Relaxed structures from a DFT study of N on Si's site in Si (Fd-3m)

They can include metastable forms and reference structures, such as a clean host or a free molecule. Learned potentials proposed many of the starting structures, and made any amorphous part.

A periodic cell (NSi215, charge +1), relaxed in HSE06:
216
Lattice="16.3327 0 0 0 0 16.3327 0 -16.3327 0" pbc="T T T"
Si 0.679 -15.654 0.679
Si 6.11 -15.656 0.666
Si 11.571 -15.654 0.679
Si 3.398 -12.935 0.674
Si 8.845 -12.933 0.682
Si 14.293 -12.933 0.679
Si 0.677 -10.223 0.666
Si 6.124 -10.209 0.68
Si 11.571 -10.207 0.682
Si 3.4 -7.487 0.682
Si 8.848 -7.485 0.68
Si 14.295 -7.471 0.666
Si 0.679 -4.761 0.679
Si 6.126 -4.761 0.682
Si 11.574 -4.759 0.674
Si 3.4 -2.04 0.679
Si 8.862 -2.038 0.666
Si 14.293 -2.04 0.679
Si 4.762 -14.295 2.039
Si 10.21 -14.295 2.044
Si 15.652 -14.293 2.042
Si 2.038 -11.571 2.039
Si 7.486 -11.57 2.042
Si 12.933 -11.571 2.044
Si 4.763 -8.847 2.042
Si 10.208 -8.847 2.042
Si 15.652 -8.847 2.042
Si 2.038 -6.123 2.044
Si 7.486 -6.124 2.042
Si 12.933 -6.123 2.039
Si 4.762 -3.4 2.044
Si 10.21 -3.4 2.039
Si 15.652 -3.401 2.042
Si 2.04 -0.681 2.042
Si 7.486 -0.681 2.042
Si 12.932 -0.681 2.042
Si 3.4 -15.654 3.404
Si 8.862 -15.656 3.417
Si 14.293 -15.654 3.404
Si 0.679 -12.933 3.405
Si 6.126 -12.933 3.401
Si 11.574 -12.935 3.409
Si 3.4 -10.207 3.401
Si 8.848 -10.209 3.403
Si 14.295 -10.223 3.417
Si 0.677 -7.471 3.417
Si 6.124 -7.485 3.403
Si 11.571 -7.487 3.401
Si 3.398 -4.759 3.409
Si 8.845 -4.761 3.401
Si 14.293 -4.761 3.404
Si 0.679 -2.04 3.404
Si 6.11 -2.038 3.417
Si 11.572 -2.04 3.405
Si 2.046 -14.287 4.762
Si 7.488 -14.295 4.766
Si 12.938 -14.299 4.775
Si 4.766 -11.567 4.762
Si 10.21 -11.571 4.765
Si 15.653 -11.601 4.795
Si 2.038 -8.845 4.766
Si 7.486 -8.847 4.764
Si 12.933 -8.85 4.766
Si 4.762 -6.123 4.765
Si 10.206 -6.127 4.762
Si 15.651 -6.093 4.795
Si 2.034 -3.395 4.775
Si 7.483 -3.4 4.766
Si 12.926 -3.407 4.762
Si 4.732 -0.68 4.795
Si 10.24 -0.682 4.795
Si 15.652 -0.681 4.767
Si 6.123 -15.654 6.127
Si 0.684 -15.649 6.121
Si 3.405 -12.927 6.122
Si 8.853 -12.935 6.129
Si 0.679 -10.21 6.127
Si 6.126 -10.207 6.127
Si 11.574 -10.214 6.129
Si 3.398 -7.48 6.129
Si 8.845 -7.487 6.127
Si 14.293 -7.484 6.127
Si 6.118 -4.759 6.129
Si 11.566 -4.767 6.122
Si 8.849 -2.04 6.127
Si 14.288 -2.045 6.121
Si 11.622 -15.654 6.178
Si 14.292 -12.984 6.178
Si 0.679 -4.71 6.178
Si 3.349 -2.04 6.178
Si 4.766 -14.287 7.482
Si 10.219 -14.299 7.494
Si 2.046 -11.567 7.482
Si 7.488 -11.571 7.489
Si 12.938 -11.581 7.494
Si 4.762 -8.844 7.489
Si 10.21 -8.85 7.489
Si 15.652 -8.847 7.488
Si 2.034 -6.113 7.494
Si 7.483 -6.123 7.489
Si 12.926 -6.127 7.482
Si 4.752 -3.395 7.493
Si 10.206 -3.407 7.482
Si 7.486 -0.681 7.488
Si 15.68 -14.366 7.561
Si 15.625 -3.328 7.561
Si 1.966 -0.653 7.561
Si 13.005 -0.708 7.561
Si 8.848 -15.654 8.849
Si 3.406 -15.649 8.843
Si 11.622 -12.984 8.848
Si 0.684 -12.927 8.844
Si 6.123 -12.933 8.848
Si 3.4 -10.21 8.848
Si 14.293 -10.21 8.849
Si 0.679 -7.484 8.849
Si 11.571 -7.484 8.848
Si 8.849 -4.761 8.848
Si 14.288 -4.768 8.843
Si 3.349 -4.71 8.848
Si 6.123 -2.04 8.849
Si 11.565 -2.045 8.844
Si 8.862 -10.223 8.851
Si 6.11 -7.471 8.851
Si 14.487 -15.849 9.043
Si 0.484 -1.845 9.043
Si 1.966 -14.366 10.181
Si 13.005 -14.366 10.235
Si 7.486 -14.293 10.208
Si 4.732 -11.601 10.207
Si 10.24 -11.601 10.209
Si 15.652 -11.573 10.208
Si 2.04 -8.847 10.208
Si 7.486 -8.847 10.208
Si 12.932 -8.847 10.208
Si 4.732 -6.093 10.209
Si 10.24 -6.093 10.207
Si 15.652 -6.121 10.208
Si 7.486 -3.401 10.208
Si 1.966 -3.328 10.235
Si 13.005 -3.328 10.181
Si 4.76 -0.681 10.208
Si 10.211 -0.681 10.208
N 15.652 -0.68 10.208
Si 0.484 -15.849 11.373
Si 14.487 -1.845 11.373
Si 6.123 -15.654 11.567
Si 11.565 -15.649 11.573
Si 3.349 -12.984 11.568
Si 8.849 -12.933 11.568
Si 14.288 -12.927 11.573
Si 0.679 -10.21 11.567
Si 6.11 -10.223 11.565
Si 11.572 -10.21 11.568
Si 3.4 -7.484 11.568
Si 8.862 -7.471 11.565
Si 14.293 -7.484 11.567
Si 0.684 -4.767 11.572
Si 6.123 -4.761 11.568
Si 11.622 -4.71 11.568
Si 3.406 -2.045 11.572
Si 8.848 -2.04 11.567
Si 15.625 -14.366 12.855
Si 4.752 -14.299 12.922
Si 10.206 -14.287 12.934
Si 2.034 -11.581 12.922
Si 7.483 -11.571 12.927
Si 12.926 -11.567 12.934
Si 4.762 -8.85 12.927
Si 10.21 -8.845 12.927
Si 15.652 -8.847 12.928
Si 2.046 -6.127 12.934
Si 7.488 -6.123 12.927
Si 12.938 -6.114 12.922
Si 4.766 -3.407 12.934
Si 10.219 -3.395 12.922
Si 15.679 -3.328 12.855
Si 1.966 -0.708 12.855
Si 7.486 -0.681 12.928
Si 13.005 -0.653 12.855
Si 3.349 -15.654 14.238
Si 0.679 -12.984 14.238
Si 14.292 -4.71 14.238
Si 11.622 -2.04 14.238
Si 8.849 -15.654 14.289
Si 14.288 -15.649 14.295
Si 6.118 -12.935 14.287
Si 11.566 -12.927 14.294
Si 3.398 -10.214 14.287
Si 8.845 -10.207 14.289
Si 14.293 -10.21 14.289
Si 0.679 -7.484 14.289
Si 6.126 -7.487 14.289
Si 11.574 -7.48 14.287
Si 3.405 -4.767 14.294
Si 8.853 -4.759 14.287
Si 0.684 -2.045 14.295
Si 6.123 -2.04 14.289
Si 2.034 -14.299 15.641
Si 15.651 -11.601 15.621
Si 15.653 -6.093 15.621
Si 12.938 -3.395 15.641
Si 4.732 -0.682 15.621
Si 10.24 -0.68 15.621
Si 15.652 -0.681 15.649
Si 7.483 -14.295 15.65
Si 12.926 -14.287 15.654
Si 4.762 -11.571 15.651
Si 10.206 -11.567 15.654
Si 2.038 -8.85 15.65
Si 7.486 -8.847 15.652
Si 12.933 -8.844 15.65
Si 4.766 -6.127 15.654
Si 10.21 -6.123 15.651
Si 2.046 -3.407 15.654
Si 7.488 -3.4 15.65

A periodic cell (NSi215, charge -1), relaxed in HSE06:
216
Lattice="16.3327 0 0 0 0 16.3327 0 -16.3327 0" pbc="T T T"
Si 0.673 -15.652 0.681
Si 6.096 -15.66 0.665
Si 11.56 -15.647 0.699
Si 3.393 -12.943 0.672
Si 8.839 -12.931 0.688
Si 14.286 -12.921 0.699
Si 0.677 -10.216 0.672
Si 6.121 -10.211 0.677
Si 11.571 -10.2 0.688
Si 3.403 -7.492 0.667
Si 8.85 -7.482 0.677
Si 14.299 -7.457 0.665
Si 0.679 -4.756 0.673
Si 6.131 -4.764 0.667
Si 11.582 -4.754 0.672
Si 3.396 -2.04 0.673
Si 8.855 -2.038 0.672
Si 14.292 -2.034 0.681
Si 4.752 -14.298 2.043
Si 2.033 -11.582 2.041
Si 7.481 -11.569 2.046
Si 4.761 -8.85 2.038
Si 15.649 -8.856 2.032
Si 10.209 -8.842 2.046
Si 2.041 -6.131 2.026
Si 7.489 -6.122 2.038
Si 12.938 -6.113 2.043
Si 4.77 -3.402 2.026
Si 10.221 -3.393 2.041
Si 15.654 -3.397 2.043
Si 2.037 -0.682 2.043
Si 7.495 -0.677 2.032
Si 10.203 -14.288 2.062
Si 15.649 -14.294 2.052
Si 12.928 -11.564 2.062
Si 12.933 -0.677 2.052
Si 3.397 -15.66 3.412
Si 8.863 -15.66 3.431
Si 14.299 -15.66 3.421
Si 0.68 -12.943 3.42
Si 6.124 -12.941 3.403
Si 11.576 -12.937 3.428
Si 3.403 -10.221 3.397
Si 8.85 -10.211 3.406
Si 14.299 -10.223 3.431
Si 0.684 -7.502 3.386
Si 6.129 -7.49 3.398
Si 11.58 -7.485 3.403
Si 3.41 -4.771 3.385
Si 8.861 -4.764 3.397
Si 14.299 -4.758 3.412
Si 0.683 -2.043 3.412
Si 6.141 -2.045 3.386
Si 11.582 -2.041 3.42
Si 15.666 -6.14 4.748
Si 4.78 -0.694 4.748
Si 2.029 -14.311 4.788
Si 7.484 -14.298 4.775
Si 12.943 -14.304 4.796
Si 4.763 -11.581 4.765
Si 10.21 -11.57 4.776
Si 15.648 -11.615 4.813
Si 2.041 -8.862 4.757
Si 7.489 -8.85 4.766
Si 12.938 -8.845 4.775
Si 4.769 -6.13 4.758
Si 10.22 -6.123 4.765
Si 2.056 -3.417 4.751
Si 7.501 -3.402 4.757
Si 12.95 -3.39 4.788
Si 10.254 -0.676 4.813
Si 15.658 -0.686 4.789
Si 6.115 -15.66 6.13
Si 3.399 -12.94 6.129
Si 8.855 -12.943 6.135
Si 0.679 -10.216 6.132
Si 6.131 -10.221 6.124
Si 11.582 -10.216 6.135
Si 3.41 -7.503 6.117
Si 8.861 -7.492 6.124
Si 14.299 -7.476 6.13
Si 0.695 -4.787 6.101
Si 6.143 -4.771 6.117
Si 11.579 -4.759 6.129
Si 3.426 -2.056 6.102
Si 8.855 -2.04 6.132
Si 0.699 -15.691 6.172
Si 11.653 -15.67 6.214
Si 14.31 -13.014 6.214
Si 14.33 -2.06 6.172
Si 4.74 -14.311 7.498
Si 10.225 -14.3 7.501
Si 2.037 -11.578 7.49
Si 7.487 -11.582 7.495
Si 12.939 -11.585 7.501
Si 4.77 -8.862 7.486
Si 10.221 -8.847 7.495
Si 15.654 -8.845 7.491
Si 2.056 -6.137 7.471
Si 7.501 -6.131 7.486
Si 12.95 -6.1 7.498
Si 4.776 -3.417 7.471
Si 10.218 -3.398 7.49
Si 15.75 -3.402 7.486
Si 2.041 -0.778 7.487
Si 7.484 -0.682 7.491
Si 15.663 -14.419 7.628
Si 13.059 -0.691 7.627
Si 3.355 -15.691 8.828
Si 6.108 -12.943 8.847
Si 3.396 -10.216 8.849
Si 0.683 -7.476 8.845
Si 6.141 -7.502 8.843
Si 11.582 -7.468 8.847
Si 3.426 -4.787 8.832
Si 8.855 -4.756 8.849
Si 14.331 -4.716 8.828
Si 6.116 -2.043 8.845
Si 8.846 -15.652 8.854
Si 0.674 -12.937 8.854
Si 11.575 -12.936 8.864
Si 8.855 -10.216 8.85
Si 14.292 -10.207 8.854
Si 0.636 -1.997 8.891
Si 11.576 -2.034 8.854
Si 14.42 -15.781 9.211
Si 2.041 -3.402 10.11
Si 1.9 -14.419 10.197
Si 7.475 -14.294 10.211
Si 12.925 -14.285 10.247
Si 4.714 -11.615 10.212
Si 10.21 -11.571 10.22
Si 15.641 -11.574 10.219
Si 7.495 -8.856 10.211
Si 2.037 -8.845 10.206
Si 12.933 -8.836 10.211
Si 4.78 -6.14 10.195
Si 10.254 -6.075 10.212
Si 15.658 -6.099 10.202
Si 7.484 -3.397 10.206
Si 13.059 -3.26 10.197
Si 4.738 -0.686 10.202
Si 10.213 -0.669 10.219
N 15.197 -0.225 10.663
Si 0.316 -15.781 11.44
Si 14.421 -1.676 11.439
Si 0.699 -4.716 11.53
Si 3.355 -2.06 11.53
Si 6.106 -15.66 11.561
Si 11.541 -15.621 11.599
Si 3.313 -13.014 11.55
Si 8.828 -12.921 11.574
Si 14.261 -12.902 11.599
Si 0.673 -10.207 11.568
Si 6.096 -10.223 11.561
Si 11.56 -10.189 11.574
Si 3.397 -7.476 11.561
Si 8.863 -7.457 11.561
Si 14.299 -7.467 11.561
Si 6.115 -4.758 11.561
Si 11.653 -4.674 11.55
Si 8.846 -2.034 11.568
Si 15.663 -3.26 12.801
Si 1.9 -0.691 12.802
Si 4.732 -14.304 12.917
Si 10.178 -14.271 12.95
Si 15.613 -14.285 12.936
Si 2.026 -11.585 12.921
Si 7.465 -11.564 12.932
Si 12.911 -11.538 12.949
Si 4.752 -8.845 12.923
Si 10.203 -8.826 12.932
Si 15.649 -8.836 12.927
Si 2.029 -6.1 12.91
Si 7.484 -6.113 12.923
Si 12.943 -6.092 12.917
Si 4.74 -3.39 12.91
Si 10.225 -3.387 12.921
Si 7.475 -0.677 12.927
Si 12.925 -0.641 12.935
Si 3.313 -15.67 14.207
Si 14.31 -4.674 14.207
Si 8.828 -15.647 14.3
Si 14.261 -15.621 14.319
Si 0.664 -12.936 14.285
Si 6.1 -12.937 14.284
Si 11.556 -12.916 14.304
Si 3.393 -10.216 14.278
Si 8.839 -10.2 14.289
Si 14.286 -10.189 14.3
Si 0.68 -7.468 14.278
Si 6.124 -7.485 14.28
Si 11.576 -7.46 14.284
Si 3.399 -4.759 14.281
Si 8.855 -4.754 14.278
Si 0.674 -2.034 14.284
Si 6.108 -2.041 14.278
Si 11.575 -2.024 14.285
Si 2.026 -14.3 15.636
Si 15.64 -11.571 15.65
Si 2.033 -8.847 15.639
Si 4.763 -6.123 15.64
Si 15.648 -6.075 15.606
Si 2.037 -3.398 15.643
Si 7.487 -3.393 15.639
Si 12.939 -3.387 15.636
Si 4.714 -0.676 15.606
Si 10.21 -0.668 15.65
Si 15.641 -0.669 15.647
Si 7.465 -14.288 15.657
Si 12.911 -14.271 15.682
Si 4.751 -11.57 15.65
Si 10.198 -11.558 15.663
Si 7.481 -8.842 15.651
Si 12.928 -8.826 15.657
Si 10.21 -6.112 15.65

A periodic cell (NSi215, charge +1), relaxed in HSE06:
216
Lattice="16.3327 0 0 0 0 16.3327 0 -16.3327 0" pbc="T T T"
Si 0.677 -15.652 0.681
Si 6.108 -15.654 0.668
Si 11.57 -15.652 0.681
Si 3.396 -12.932 0.676
Si 8.844 -12.93 0.684
Si 14.291 -12.93 0.681
Si 0.675 -10.221 0.667
Si 6.122 -10.207 0.682
Si 11.57 -10.204 0.684
Si 3.399 -7.485 0.684
Si 8.846 -7.483 0.682
Si 14.293 -7.469 0.668
Si 0.677 -4.759 0.681
Si 6.124 -4.759 0.684
Si 11.572 -4.757 0.676
Si 3.398 -2.038 0.681
Si 8.86 -2.036 0.667
Si 14.291 -2.038 0.681
Si 4.76 -14.292 2.041
Si 10.208 -14.292 2.046
Si 15.65 -14.291 2.043
Si 2.037 -11.569 2.041
Si 7.484 -11.567 2.043
Si 12.932 -11.569 2.046
Si 4.761 -8.845 2.043
Si 10.207 -8.845 2.043
Si 15.651 -8.845 2.043
Si 2.037 -6.12 2.046
Si 7.484 -6.122 2.043
Si 12.932 -6.12 2.041
Si 4.76 -3.397 2.046
Si 10.208 -3.397 2.041
Si 15.65 -3.399 2.043
Si 2.038 -0.678 2.043
Si 7.484 -0.678 2.043
Si 12.93 -0.678 2.043
Si 3.398 -15.652 3.406
Si 8.86 -15.654 3.419
Si 14.291 -15.652 3.406
Si 0.677 -12.93 3.406
Si 6.124 -12.93 3.403
Si 11.572 -12.933 3.411
Si 3.399 -10.204 3.403
Si 8.846 -10.207 3.405
Si 14.293 -10.221 3.419
Si 0.675 -7.469 3.419
Si 6.122 -7.483 3.405
Si 11.57 -7.485 3.403
Si 3.396 -4.757 3.411
Si 8.844 -4.759 3.403
Si 14.291 -4.759 3.406
Si 0.677 -2.038 3.406
Si 6.108 -2.036 3.419
Si 11.57 -2.038 3.406
Si 2.044 -14.285 4.763
Si 7.487 -14.292 4.768
Si 12.936 -14.297 4.777
Si 4.764 -11.565 4.763
Si 10.208 -11.569 4.767
Si 15.652 -11.599 4.797
Si 2.037 -8.842 4.768
Si 7.484 -8.845 4.766
Si 12.932 -8.847 4.768
Si 4.76 -6.121 4.767
Si 10.204 -6.125 4.763
Si 15.649 -6.091 4.797
Si 2.032 -3.393 4.777
Si 7.482 -3.397 4.768
Si 12.924 -3.405 4.763
Si 4.73 -0.677 4.797
Si 10.238 -0.68 4.797
Si 15.65 -0.678 4.769
Si 6.121 -15.652 6.129
Si 0.682 -15.646 6.123
Si 3.404 -12.925 6.124
Si 8.852 -12.932 6.131
Si 0.677 -10.208 6.129
Si 6.124 -10.204 6.129
Si 11.572 -10.212 6.131
Si 3.396 -7.477 6.131
Si 8.844 -7.485 6.129
Si 14.291 -7.482 6.129
Si 6.117 -4.757 6.131
Si 11.564 -4.764 6.124
Si 8.847 -2.038 6.129
Si 14.286 -2.043 6.123
Si 11.621 -15.651 6.18
Si 14.291 -12.981 6.18
Si 0.677 -4.708 6.18
Si 3.347 -2.038 6.18
Si 4.764 -14.285 7.484
Si 10.218 -14.297 7.495
Si 2.044 -11.565 7.484
Si 7.487 -11.569 7.491
Si 12.936 -11.578 7.495
Si 4.76 -8.842 7.491
Si 10.208 -8.847 7.491
Si 15.65 -8.845 7.49
Si 2.032 -6.111 7.495
Si 7.482 -6.12 7.491
Si 12.924 -6.125 7.484
Si 4.751 -3.393 7.495
Si 10.204 -3.405 7.484
Si 7.484 -0.678 7.49
Si 15.678 -14.364 7.563
Si 15.623 -3.325 7.563
Si 1.965 -0.651 7.563
Si 13.004 -0.706 7.563
Si 3.405 -15.646 8.845
Si 11.621 -12.982 8.85
Si 0.682 -12.924 8.845
Si 14.286 -4.765 8.845
Si 11.564 -2.043 8.845
Si 8.847 -15.652 8.851
Si 6.121 -12.93 8.85
Si 3.398 -10.208 8.85
Si 8.86 -10.221 8.853
Si 14.291 -10.207 8.851
Si 0.677 -7.482 8.851
Si 6.108 -7.469 8.853
Si 11.57 -7.482 8.85
Si 8.847 -4.759 8.85
Si 3.347 -4.708 8.85
Si 6.121 -2.038 8.851
Si 14.486 -15.846 9.045
Si 0.482 -1.843 9.045
Si 1.965 -14.364 10.183
Si 13.003 -14.364 10.237
Si 7.484 -14.291 10.21
Si 4.73 -11.599 10.209
Si 10.238 -11.599 10.211
Si 15.651 -11.57 10.21
Si 2.038 -8.845 10.21
Si 7.484 -8.845 10.21
Si 12.93 -8.845 10.21
Si 4.73 -6.091 10.211
Si 10.238 -6.091 10.209
Si 15.65 -6.119 10.21
Si 7.484 -3.399 10.21
Si 1.965 -3.325 10.237
Si 13.004 -3.325 10.183
Si 4.759 -0.678 10.21
Si 10.21 -0.679 10.21
N 15.65 -0.678 10.21
Si 0.482 -15.846 11.375
Si 14.486 -1.843 11.374
Si 6.122 -15.652 11.569
Si 11.563 -15.647 11.574
Si 3.348 -12.981 11.57
Si 8.847 -12.93 11.569
Si 14.286 -12.924 11.574
Si 0.677 -10.207 11.569
Si 6.108 -10.221 11.567
Si 11.57 -10.208 11.569
Si 3.398 -7.482 11.569
Si 8.86 -7.469 11.567
Si 14.291 -7.482 11.569
Si 0.682 -4.765 11.574
Si 6.121 -4.759 11.569
Si 11.621 -4.708 11.57
Si 3.405 -2.043 11.574
Si 8.847 -2.038 11.569
Si 15.623 -14.364 12.857
Si 4.751 -14.297 12.924
Si 10.204 -14.285 12.936
Si 2.032 -11.578 12.924
Si 7.482 -11.569 12.929
Si 12.924 -11.565 12.936
Si 4.76 -8.847 12.929
Si 10.208 -8.842 12.929
Si 15.65 -8.845 12.93
Si 2.044 -6.125 12.936
Si 7.487 -6.12 12.929
Si 12.936 -6.111 12.924
Si 4.764 -3.405 12.936
Si 10.218 -3.393 12.924
Si 15.678 -3.325 12.857
Si 1.965 -0.706 12.857
Si 7.484 -0.678 12.93
Si 13.003 -0.651 12.857
Si 3.348 -15.651 14.24
Si 0.678 -12.982 14.239
Si 14.291 -4.708 14.24
Si 11.621 -2.038 14.239
Si 8.847 -15.652 14.29
Si 14.286 -15.647 14.297
Si 6.117 -12.933 14.288
Si 11.565 -12.925 14.296
Si 3.396 -10.212 14.288
Si 8.844 -10.204 14.291
Si 14.291 -10.208 14.29
Si 0.677 -7.482 14.29
Si 6.124 -7.485 14.291
Si 11.572 -7.477 14.288
Si 3.404 -4.764 14.296
Si 8.852 -4.757 14.288
Si 0.682 -2.043 14.297
Si 6.121 -2.038 14.29
Si 2.032 -14.297 15.643
Si 15.649 -11.599 15.622
Si 15.652 -6.091 15.622
Si 12.936 -3.393 15.643
Si 4.73 -0.68 15.622
Si 10.238 -0.677 15.622
Si 7.482 -14.292 15.652
Si 12.924 -14.285 15.656
Si 4.76 -11.569 15.652
Si 10.204 -11.565 15.656
Si 2.037 -8.847 15.652
Si 7.484 -8.845 15.653
Si 12.932 -8.842 15.652
Si 4.764 -6.125 15.656
Si 10.208 -6.121 15.652
Si 2.044 -3.405 15.656
Si 7.487 -3.397 15.652
Si 15.651 -0.679 15.65

A periodic cell (NSi215, net moment 1 μB), relaxed in HSE06:
216
Lattice="16.3327 0 0 0 0 16.3327 0 -16.3327 0" pbc="T T T"
Si 6.097 -15.656 0.667
Si 0.672 -15.649 0.683
Si 11.559 -15.645 0.697
Si 3.392 -12.938 0.674
Si 8.838 -12.929 0.689
Si 14.284 -12.92 0.697
Si 0.674 -10.216 0.672
Si 6.12 -10.208 0.68
Si 11.568 -10.199 0.689
Si 3.402 -7.49 0.671
Si 8.847 -7.481 0.68
Si 14.295 -7.458 0.667
Si 0.676 -4.757 0.676
Si 6.129 -4.762 0.671
Si 11.577 -4.753 0.674
Si 3.396 -2.037 0.676
Si 8.856 -2.035 0.672
Si 14.289 -2.032 0.683
Si 4.752 -14.294 2.044
Si 2.032 -11.576 2.041
Si 7.48 -11.567 2.047
Si 15.646 -8.855 2.033
Si 4.76 -8.848 2.041
Si 10.206 -8.841 2.048
Si 2.039 -6.129 2.03
Si 7.487 -6.121 2.041
Si 12.933 -6.113 2.044
Si 4.768 -3.4 2.03
Si 10.215 -3.393 2.041
Si 15.65 -3.397 2.042
Si 2.036 -0.678 2.042
Si 7.494 -0.674 2.033
Si 10.202 -14.287 2.061
Si 15.647 -14.29 2.051
Si 12.926 -11.563 2.061
Si 12.929 -0.675 2.051
Si 3.395 -15.654 3.41
Si 8.861 -15.656 3.431
Si 14.292 -15.653 3.417
Si 0.676 -12.935 3.415
Si 6.123 -12.936 3.405
Si 11.573 -12.934 3.426
Si 3.402 -10.217 3.398
Si 8.847 -10.208 3.407
Si 14.295 -10.221 3.431
Si 0.683 -7.5 3.389
Si 6.127 -7.488 3.4
Si 11.576 -7.484 3.405
Si 3.408 -4.769 3.388
Si 8.856 -4.762 3.398
Si 14.294 -4.756 3.41
Si 0.68 -2.04 3.406
Si 6.139 -2.043 3.389
Si 11.574 -2.037 3.415
Si 15.656 -6.14 4.748
Si 2.05 -3.411 4.749
Si 4.779 -0.684 4.748
Si 2.032 -14.296 4.78
Si 7.484 -14.294 4.775
Si 12.939 -14.3 4.794
Si 4.762 -11.575 4.765
Si 10.207 -11.568 4.775
Si 15.647 -11.61 4.812
Si 2.039 -8.858 4.759
Si 7.487 -8.848 4.767
Si 12.933 -8.844 4.775
Si 4.767 -6.127 4.761
Si 10.215 -6.123 4.765
Si 7.498 -3.4 4.759
Si 12.936 -3.392 4.78
Si 10.249 -0.675 4.812
Si 15.655 -0.683 4.777
Si 6.117 -15.655 6.132
Si 3.398 -12.932 6.13
Si 8.853 -12.938 6.135
Si 0.676 -10.212 6.132
Si 6.129 -10.217 6.126
Si 11.577 -10.214 6.135
Si 3.409 -7.501 6.119
Si 8.856 -7.49 6.126
Si 14.294 -7.478 6.132
Si 0.7 -4.791 6.098
Si 6.14 -4.769 6.119
Si 11.571 -4.758 6.13
Si 3.43 -2.06 6.098
Si 8.852 -2.037 6.132
Si 0.679 -15.665 6.15
Si 11.643 -15.663 6.209
Si 14.302 -13.004 6.209
Si 14.304 -2.04 6.15
Si 4.748 -14.296 7.496
Si 10.22 -14.296 7.502
Si 2.037 -11.571 7.49
Si 7.487 -11.576 7.495
Si 12.936 -11.581 7.502
Si 4.768 -8.858 7.489
Si 10.215 -8.847 7.495
Si 15.65 -8.846 7.491
Si 2.05 -6.139 7.478
Si 7.498 -6.129 7.489
Si 12.936 -6.109 7.496
Si 4.778 -3.411 7.478
Si 10.21 -3.398 7.49
Si 15.672 -3.436 7.452
Si 2.075 -0.7 7.452
Si 7.485 -0.678 7.491
Si 15.659 -14.401 7.622
Si 13.041 -0.687 7.622
Si 0.791 -2.152 8.736
Si 3.377 -15.665 8.848
Si 0.68 -7.482 8.848
Si 6.139 -7.5 8.845
Si 3.43 -4.791 8.828
Si 14.304 -4.738 8.848
Si 6.122 -2.04 8.848
Si 8.845 -15.649 8.856
Si 0.674 -12.928 8.853
Si 6.112 -12.935 8.851
Si 11.582 -12.943 8.862
Si 3.396 -10.212 8.851
Si 8.856 -10.216 8.853
Si 14.289 -10.205 8.856
Si 11.574 -7.473 8.851
Si 8.852 -4.757 8.851
Si 11.568 -2.035 8.853
Si 14.433 -15.793 9.194
Si 1.905 -14.401 10.201
Si 7.477 -14.29 10.213
Si 12.935 -14.296 10.249
Si 4.716 -11.61 10.214
Si 10.215 -11.576 10.221
Si 15.641 -11.571 10.22
Si 7.494 -8.855 10.214
Si 2.036 -8.846 10.21
Si 12.929 -8.838 10.213
Si 4.779 -6.14 10.204
Si 10.249 -6.076 10.214
Si 15.655 -6.111 10.205
Si 2.075 -3.436 10.188
Si 7.485 -3.397 10.21
Si 13.041 -3.266 10.201
Si 4.751 -0.683 10.205
Si 10.21 -0.669 10.22
N 15.315 -0.343 10.545
Si 0.334 -15.793 11.428
Si 14.432 -1.694 11.428
Si 6.111 -15.653 11.568
Si 11.541 -15.623 11.598
Si 3.319 -13.004 11.558
Si 8.83 -12.92 11.576
Si 14.262 -12.902 11.598
Si 0.672 -10.205 11.571
Si 6.097 -10.221 11.565
Si 11.559 -10.191 11.576
Si 3.395 -7.478 11.566
Si 8.861 -7.458 11.565
Si 14.293 -7.471 11.568
Si 6.117 -4.756 11.566
Si 0.679 -4.738 11.556
Si 11.643 -4.679 11.558
Si 3.377 -2.04 11.556
Si 8.845 -2.032 11.571
Si 15.659 -3.266 12.82
Si 1.905 -0.687 12.82
Si 4.734 -14.3 12.921
Si 15.611 -14.296 12.925
Si 2.025 -11.581 12.924
Si 7.466 -11.563 12.934
Si 4.752 -8.844 12.927
Si 10.202 -8.827 12.934
Si 15.647 -8.837 12.931
Si 2.032 -6.109 12.925
Si 7.484 -6.113 12.927
Si 12.939 -6.095 12.921
Si 4.748 -3.392 12.925
Si 10.22 -3.386 12.924
Si 7.477 -0.675 12.931
Si 12.935 -0.639 12.925
Si 10.18 -14.27 12.951
Si 12.91 -11.541 12.951
Si 3.319 -15.663 14.217
Si 14.302 -4.679 14.217
Si 8.83 -15.645 14.301
Si 14.262 -15.623 14.319
Si 0.665 -12.943 14.278
Si 6.102 -12.934 14.287
Si 11.554 -12.915 14.306
Si 3.392 -10.214 14.283
Si 8.838 -10.199 14.292
Si 14.284 -10.191 14.301
Si 0.676 -7.473 14.286
Si 6.123 -7.484 14.284
Si 11.573 -7.462 14.287
Si 3.398 -4.758 14.289
Si 8.853 -4.753 14.283
Si 0.674 -2.035 14.292
Si 6.112 -2.037 14.286
Si 11.582 -2.026 14.278
Si 2.025 -14.296 15.64
Si 15.64 -11.576 15.645
Si 2.032 -8.847 15.645
Si 4.762 -6.123 15.646
Si 15.647 -6.076 15.611
Si 2.037 -3.398 15.65
Si 7.487 -3.393 15.645
Si 12.936 -3.386 15.64
Si 4.716 -0.675 15.611
Si 10.215 -0.668 15.645
Si 7.466 -14.287 15.658
Si 12.91 -14.27 15.68
Si 4.752 -11.568 15.653
Si 10.196 -11.557 15.664
Si 7.48 -8.841 15.654
Si 12.926 -8.827 15.658
Si 10.207 -6.113 15.653
Si 15.641 -0.669 15.65
